Relaxed crystal structures

NdNi2Sn2 (I4/mmm), relaxed in r2SCAN:
{"group": "I4/mmm", "cell": {"a": 4.41, "c": 10.403}, "sites": [["Nd", "2a", 0, 0, 0], ["Ni", "4d", 0, 0.5, 0.25], ["Sn", "4e", 0, 0, 0.3623]]}

NdSmNi4Si4 (P4/mmm), relaxed in r2SCAN:
{"group": "P4/mmm", "cell": {"a": 4.022, "c": 9.538}, "sites": [["Nd", "1a", 0, 0, 0], ["Sm", "1d", 0.5, 0.5, 0.5], ["Ni", "4i", 0, 0.5, 0.2515], ["Si", "2g", 0, 0, 0.3702], ["Si", "2h", 0.5, 0.5, 0.1322]]}

NdNiCuSi2 (I-4m2), relaxed in r2SCAN:
{"group": "I-4m2", "cell": {"a": 4.058, "c": 9.688}, "sites": [["Nd", "2a", 0, 0, 0], ["Ni", "2c", 0, 0.5, 0.25], ["Cu", "2d", 0, 0.5, 0.75], ["Si", "4e", 0, 0, 0.3729]]}

NdNi2GeSi (I4mm), relaxed in r2SCAN:
{"group": "I4mm", "cell": {"a": 4.082, "c": 9.671}, "sites": [["Nd", "2a", 0, 0, 0], ["Ni", "4b", 0, 0.5, 0.255], ["Si", "2a", 0, 0, 0.3643], ["Ge", "2a", 0, 0, 0.6296]]}
